Relaxed structures: R-3m PtCoO2(0001) on R-3m AgInO2(01-12)

10 cells of PtCoO2(0001) on 3 of AgInO2(01-12), with [41-50] along [20-2-1]; the film is strained by −1.0% and −4.8% in the plane and +1.4% along its normal. The learned potential PET-MAD placed the film on the substrate, for up to three pairs of terminations. DFT then relaxed up to 6 Å on each side of the interface, with the rest of the substrate held and the rest of the film rigid, and the same atoms of each slab alone.

The interface (27 Ag, 20 Co, 27 In, 94 O and 20 Pt atoms), relaxed in r2SCAN+rVV10:
188
Lattice="3.2755 6.5816 0 -6.5509 6.5816 0 0 0 48" pbc="T T F"
O -0.001 2.051 6.55
O -3.276 8.633 6.55
O -0.001 8.633 6.55
Ag 0.001 0.081 7.242
In -1.638 3.17 7.189
Ag -3.275 6.663 7.242
Ag 0.001 6.663 7.242
In -4.914 9.751 7.189
In -1.638 9.751 7.189
O -3.275 4.594 7.651
O 0 4.594 7.651
O -3.276 11.176 7.651
O -1.638 2.88 9.32
O -4.913 9.462 9.32
O -1.638 9.462 9.32
In -3.275 4.196 9.823
In 0 4.196 9.823
In -3.275 10.778 9.823
Ag -4.911 7.475 9.907
Ag -1.635 7.475 9.907
Ag 1.64 7.475 9.907
O -4.913 5.473 10.438
O -1.637 5.473 10.438
O 1.638 5.473 10.438
O -3.276 3.678 11.951
O 0 3.678 11.951
O -3.275 10.26 11.951
Ag 0 1.691 12.548
In -4.913 4.982 12.548
In -1.638 4.982 12.548
In 1.638 4.982 12.548
Ag -3.276 8.273 12.548
Ag 0 8.273 12.548
O -3.276 6.286 13.144
O 0 6.286 13.144
O -3.276 12.868 13.144
O -1.638 4.493 14.668
O 1.638 4.493 14.668
O -1.638 11.075 14.668
Ag -1.638 2.506 15.265
In -3.276 5.797 15.265
In 0 5.797 15.265
Ag -4.913 9.088 15.265
Ag -1.638 9.088 15.265
In -3.276 12.379 15.265
O -4.913 7.101 15.861
O -1.638 7.101 15.861
O 1.638 7.101 15.861
O -3.275 5.309 17.386
O 0 5.309 17.386
O -3.276 11.89 17.386
Ag -3.276 3.322 17.982
Ag 0 3.321 17.982
In -4.913 6.612 17.982
In -1.638 6.612 17.982
In 1.638 6.612 17.982
Ag -3.275 9.903 17.982
O 0 1.334 18.578
O -3.276 7.916 18.578
O 0 7.916 18.578
O -4.913 6.123 20.103
O -1.638 6.124 20.103
O 1.638 6.124 20.103
In 0 0.846 20.699
Ag -1.638 4.136 20.699
Ag 1.638 4.136 20.699
In -3.276 7.427 20.699
In 0 7.427 20.699
Ag -1.638 10.718 20.699
O -1.638 2.15 21.295
O -4.913 8.731 21.295
O -1.638 8.731 21.295
O 0 0.357 22.82
O -3.275 6.939 22.82
O 0 6.939 22.82
In -1.638 1.661 23.416
Ag -3.276 4.952 23.416
Ag 0 4.952 23.416
In -4.913 8.242 23.416
In -1.638 8.242 23.416
Ag -3.276 11.533 23.416
O 0 2.965 24.012
O -3.276 9.546 24.012
O 0 9.546 24.012
O -4.889 7.744 25.517
O 1.617 7.706 25.505
O -1.651 7.755 25.53
In -0.011 2.448 26.1
In -3.272 9.104 26.124
In 0.001 9.05 26.122
Ag 1.606 5.726 26.194
Ag -4.88 5.779 26.19
Ag -1.64 5.757 26.178
O 1.607 3.728 26.809
O -1.633 3.751 26.779
O -1.612 10.384 26.834
O -0.068 1.748 28.094
O -3.224 8.534 28.174
O -0.016 8.456 28.166
Ag 0.06 6.491 28.83
Ag -3.072 6.637 28.821
In -1.609 3.086 28.889
In -4.998 9.508 28.924
In -1.584 9.802 28.932
Ag -3.359 12.978 28.976
O 0.07 4.503 29.429
O -2.948 4.739 29.456
O -3.46 10.936 29.5
Pt 0.931 1.897 31.296
Pt -1.754 2.464 31.392
Pt -3.08 7.656 31.422
Pt -1.218 9.61 31.446
Pt 0.103 4.438 31.458
Pt -2.607 4.964 31.451
Pt -5.098 5.84 31.506
Pt 2.141 6.475 31.5
Pt -0.435 7.083 31.45
Pt -3.695 10.497 31.48
O 0.129 4.401 33.492
O -2.481 5.058 33.491
O -5.09 5.726 33.543
O 2.103 6.394 33.535
O -0.508 7.053 33.516
O -3.134 7.705 33.509
O -3.796 10.324 33.5
O 0.782 1.767 33.557
O -1.828 2.421 33.588
O -1.162 9.668 33.585
Co -0.716 1.326 34.547
Co 1.234 3.286 34.515
Co -1.381 3.948 34.526
Co -3.99 4.605 34.533
Co 0.582 5.921 34.509
Co -2.032 6.584 34.498
Co -4.654 7.252 34.522
Co -2.687 9.22 34.526
Co -3.346 11.844 34.517
Co -0.062 8.563 34.553
O -0.272 2.847 35.538
O -2.89 3.502 35.546
O 1.69 4.817 35.521
O -0.929 5.481 35.52
O -3.532 6.136 35.524
O -6.158 6.775 35.534
O 1.035 7.425 35.538
O -1.598 8.095 35.53
O -4.213 8.766 35.527
O -2.241 10.739 35.533
Pt -0.274 2.841 37.539
Pt -2.894 3.499 37.539
Pt 1.692 4.816 37.539
Pt -0.929 5.474 37.539
Pt -3.549 6.132 37.539
Pt -6.169 6.79 37.539
Pt 1.037 7.448 37.539
Pt -1.584 8.106 37.539
Pt -4.204 8.764 37.539
Pt -2.239 10.739 37.539
O -0.272 2.844 39.509
O -2.892 3.502 39.509
O 1.694 4.819 39.509
O -0.927 5.477 39.509
O -3.547 6.135 39.509
O -6.167 6.793 39.509
O 1.039 7.451 39.509
O -1.582 8.109 39.509
O -4.202 8.768 39.509
O -2.237 10.742 39.509
Co 0.834 1.729 40.552
Co -1.787 2.387 40.552
Co 0.179 4.362 40.552
Co -2.442 5.02 40.552
Co -5.062 5.678 40.552
Co 2.144 6.336 40.552
Co -0.476 6.994 40.552
Co -3.097 7.652 40.552
Co -1.131 9.627 40.552
Co -3.752 10.285 40.552
O -0.686 1.279 41.462
O 1.279 3.254 41.462
O -1.341 3.912 41.462
O -3.962 4.57 41.462
O 0.624 5.886 41.462
O -1.997 6.545 41.462
O -4.617 7.203 41.462
O -0.031 8.519 41.462
O -2.652 9.177 41.462
O -3.307 11.81 41.462

The strained slab of R-3m PtCoO2(0001) alone (20 Co, 40 O and 20 Pt atoms), relaxed in r2SCAN+rVV10:
80
Lattice="3.2755 6.5816 0 -6.5509 6.5816 0 0 0 24" pbc="T T F"
Pt 0.795 1.769 7.03
Pt -1.825 2.427 7.03
Pt 0.14 4.402 7.03
Pt -2.48 5.06 7.03
Pt -5.101 5.718 7.03
Pt 2.105 6.376 7.03
Pt -0.515 7.035 7.03
Pt -3.135 7.693 7.03
Pt -1.17 9.667 7.03
Pt -3.79 10.325 7.03
O 0.784 1.785 9.102
O -1.837 2.443 9.102
O 0.129 4.417 9.102
O -2.492 5.075 9.102
O -5.112 5.734 9.102
O 2.094 6.392 9.102
O -0.526 7.05 9.102
O -3.147 7.708 9.102
O -1.181 9.683 9.102
O -3.802 10.341 9.102
Co -0.732 1.33 10.1
Co 1.233 3.304 10.1
Co -1.387 3.962 10.1
Co -4.007 4.62 10.1
Co 0.578 5.937 10.1
Co -2.042 6.595 10.1
Co -4.662 7.253 10.1
Co -0.077 8.569 10.1
Co -2.697 9.228 10.1
Co -3.352 11.86 10.1
O -0.283 2.85 11.11
O -2.903 3.508 11.11
O 1.683 4.825 11.11
O -0.938 5.483 11.11
O -3.558 6.141 11.11
O -6.178 6.799 11.11
O 1.028 7.457 11.11
O -1.593 8.115 11.11
O -4.213 8.774 11.11
O -2.248 10.748 11.11
Pt -0.284 2.853 13.119
Pt -2.904 3.511 13.119
Pt 1.682 4.828 13.119
Pt -0.939 5.486 13.119
Pt -3.559 6.144 13.119
Pt -6.179 6.802 13.119
Pt 1.027 7.46 13.119
Pt -1.594 8.118 13.119
Pt -4.214 8.777 13.119
Pt -2.249 10.751 13.119
O -0.282 2.856 15.089
O -2.902 3.514 15.089
O 1.684 4.831 15.089
O -0.937 5.489 15.089
O -3.557 6.147 15.089
O -6.178 6.805 15.089
O 1.029 7.463 15.089
O -1.592 8.121 15.089
O -4.212 8.78 15.089
O -2.247 10.754 15.089
Co 0.824 1.741 16.132
Co -1.797 2.399 16.132
Co 0.169 4.373 16.132
Co -2.452 5.032 16.132
Co -5.072 5.69 16.132
Co 2.134 6.348 16.132
Co -0.486 7.006 16.132
Co -3.107 7.664 16.132
Co -1.142 9.639 16.132
Co -3.762 10.297 16.132
O -0.696 1.291 17.042
O 1.269 3.266 17.042
O -1.352 3.924 17.042
O -3.972 4.582 17.042
O 0.614 5.898 17.042
O -2.007 6.557 17.042
O -4.627 7.215 17.042
O -0.041 8.531 17.042
O -2.662 9.189 17.042
O -3.317 11.822 17.042
